Relaxed structures: Ag9In4 with Ni on 7 of 36 Ag sites and Sb on 3 of 16 In sites

The cell and atoms relaxed within their starting symmetry. The learned potential PET-MAD chose the sites of any additives.

The crystal (Ag29In13Ni7Sb3), relaxed in r2SCAN:
52
Lattice="9.829 -0.0286 0.0332 -0.0288 9.8221 -0.0419 0.034 -0.0419 9.6455" pbc="T T T"
Ag 6.302 0.119 0.07
Sb 3.601 3.132 0.151
In 6.657 6.363 0.18
Ag 8.641 8.68 1.085
Ag 1.063 1.021 1.164
Ag 4.718 7.99 1.487
Ni 5.244 4.615 1.556
Ag 1.795 8.091 1.644
Ag 8.058 1.767 1.691
Ni 5.253 1.952 1.791
Ag 1.442 5.039 1.833
Ag 8.17 4.656 1.883
In 3.408 0.357 2.92
Ag 3.179 3.205 3.085
Ag 6.586 6.632 3.101
In 6.545 9.74 3.069
In 9.515 6.899 3.167
In 0.201 2.871 3.265
In 3.702 6.072 3.3
Ag 9.597 -0.017 3.563
Sb 6.061 3.437 3.697
Ag 1.952 8.241 4.51
Ni 7.81 1.855 4.55
Ag 1.531 4.922 4.757
Ag 8.42 4.875 4.841
Ag 4.862 8.264 4.784
Ni 4.927 1.403 4.896
Ag 2 1.641 5.088
Ag 7.768 8.077 5.179
In 6.027 5.941 6.119
In 3.807 3.605 6.154
Ag 0.061 9.743 6.213
Ni 6.476 3.292 6.348
In 9.321 2.746 6.519
Ag 3.223 6.534 6.469
In 0.281 6.903 6.482
Sb 6.704 0.678 6.606
In 3.343 9.626 6.702
Ag 1.474 4.604 7.614
Ag 8.163 5.022 7.737
Ni 4.736 1.856 7.782
Ag 1.75 1.759 7.992
Ag 8.029 8.059 8.024
Ag 5.119 7.875 8.079
Ni 4.981 4.755 8.29
Ag 1.146 8.757 8.628
Ag 8.9 0.891 8.757
In 6.712 3 9.208
In 3.085 6.292 9.388
Ag 3.58 0.127 9.626
Ag 9.804 3.385 9.643
Ag 0.021 6.326 9.555
